Relaxed surfaces of Ba3Y2O6 (I4/mmm)

Miller indices refer to the conventional cell with roughly a = 4.4 Å, c = 21.8 Å. A slab's termination, or an adsorbate's site, needn't be the most stable one. Unless it was free, the lattice is the bulk crystal's, which may come from another functional.

A (101) slab (9 Ba, 18 O and 6 Y atoms), relaxed in r2SCAN:
33
Lattice="4.374 0 0 -2.187 10.9579 0 0 0 27.9501" pbc="T T F"
O 0 2.166 7.899
Y 2.187 2.617 8.152
O 2.187 4.497 9.087
Ba 2.187 7.103 9.106
O 0 8.567 9.239
Ba 2.187 10.926 9.593
O 2.187 1.415 9.919
Ba 0 3.924 10.601
O 2.187 8.778 11.448
O 0 6.26 11.451
Y 0 8.364 11.468
O 0 1.206 12.021
Y 2.187 1.605 12.213
O 2.187 3.669 12.698
Ba 2.187 6.169 13.249
O 0 8.445 13.717
Ba 2.187 10.085 13.975
O 2.187 0.767 14.233
Ba 0 3.043 14.701
O 0 5.543 15.252
Y 0 7.607 15.737
O 2.187 8.006 15.929
O 0 0.434 16.502
Y 2.187 0.848 16.482
O 2.187 2.952 16.499
Ba 2.187 5.288 17.349
O 0 7.797 18.031
Ba 2.187 9.244 18.357
O 2.187 0.645 18.711
Ba 0 2.109 18.844
O 0 4.715 18.863
Y 0 6.595 19.798
O 2.187 7.046 20.051

A (001) slab (6 Ba, 12 O and 4 Y atoms), relaxed in r2SCAN:
22
Lattice="4.374 0 0 0 8.748 0 0 0 24.3861" pbc="T T F"
Ba 2.175 2.196 7.808
O 4.361 0.508 7.9
O 4.36 3.892 7.902
Ba 2.173 6.572 8.422
O 4.361 6.572 9.84
Y 4.361 0.135 9.944
Y 4.36 4.263 9.946
O 2.173 4.457 10.359
O 2.174 8.688 10.353
O 4.361 2.197 10.835
Ba 2.173 2.199 12.224
Ba 2.173 6.573 12.16
O 4.361 6.571 13.55
O 2.173 0.083 14.025
O 2.174 4.314 14.032
Y 4.361 4.509 14.44
Y 4.36 8.637 14.438
O 4.361 2.198 14.544
Ba 2.173 2.198 15.962
O 4.361 4.882 16.484
O 4.36 8.266 16.482
Ba 2.175 6.57 16.576

A (100) slab (15 Ba, 30 O and 10 Y atoms), relaxed in r2SCAN with the first 11 atoms held:
55
Lattice="4.374 0 0 0 21.4749 0 0 0 24.548" pbc="T T F"
O 0 1.774 12.274
Y 2.187 2.175 12.274
O 2.187 4.293 12.274
Ba 2.187 6.813 12.274
O 0 8.964 12.274
Ba 2.187 10.737 12.274
O 0 12.511 12.274
Ba 2.187 14.662 12.274
O 2.187 17.182 12.274
Y 2.187 19.3 12.274
O 0 19.701 12.274
Ba 2.187 10.737 7.829
O 0 1.992 7.889
O 0 8.838 7.858
O 0 12.637 7.858
O 0 19.483 7.889
Y 2.187 2.413 8.023
Y 2.187 19.062 8.023
Ba 2.187 6.898 8.138
Ba 2.187 14.577 8.138
O 2.187 4.459 8.512
O 2.187 17.016 8.512
Ba 0 0 9.96
O 2.187 9.103 10.007
O 2.187 12.372 10.007
O 2.187 1.755 10.051
Ba 0 4.02 10.15
O 0 6.582 10.145
Y 0 8.68 10.065
Y 0 12.795 10.065
O 0 14.893 10.145
Ba 0 17.455 10.15
O 2.187 19.72 10.051
Ba 0 4.02 14.398
O 0 6.582 14.403
O 0 14.893 14.403
Ba 0 17.455 14.398
O 2.187 1.755 14.497
Y 0 8.68 14.483
O 2.187 9.103 14.541
O 2.187 12.372 14.541
Y 0 12.795 14.483
O 2.187 19.72 14.497
Ba 0 0 14.588
O 2.187 4.459 16.036
O 2.187 17.016 16.036
Ba 2.187 6.898 16.41
Ba 2.187 14.577 16.41
Y 2.187 2.413 16.525
Y 2.187 19.062 16.525
O 0 1.992 16.659
O 0 8.838 16.69
Ba 2.187 10.737 16.719
O 0 12.637 16.69
O 0 19.483 16.659

A (103) slab (9 Ba, 18 O and 6 Y atoms), relaxed in r2SCAN with the first 11 atoms held:
33
Lattice="4.374 0 0 -2.187 12.5833 0 0 0 26.6369" pbc="T T F"
Ba 0 1.068 11.632
O 0 6.509 12.394
O 2.187 10.676 12.377
Y 0 11.018 12.586
O 0 3.218 12.946
Ba 2.187 8.022 13.318
O 2.187 0.242 13.691
Y 0 5.026 14.051
O 0 9.535 14.243
O 2.187 5.368 14.26
Ba 2.187 2.393 15.004
Ba 0 3.37 8.118
O 0 0.52 8.278
Y 2.187 0.506 8.736
O 2.187 2.574 9.199
O 0 9.152 9.22
O 0 5.123 9.642
Ba 2.187 10.113 9.632
Y 0 7.235 10.25
O 2.187 7.51 10.603
O 0 12.319 10.664
Ba 2.187 4.751 11.232
Ba 2.187 11.294 15.404
O 0 3.726 15.973
O 2.187 8.534 16.034
Y 0 8.809 16.387
Ba 2.187 5.931 17.005
O 0 10.921 16.994
O 0 0.886 17.438
O 0 6.892 17.417
Y 0 2.955 17.9
O 2.187 2.941 18.359
Ba 2.187 0.09 18.518
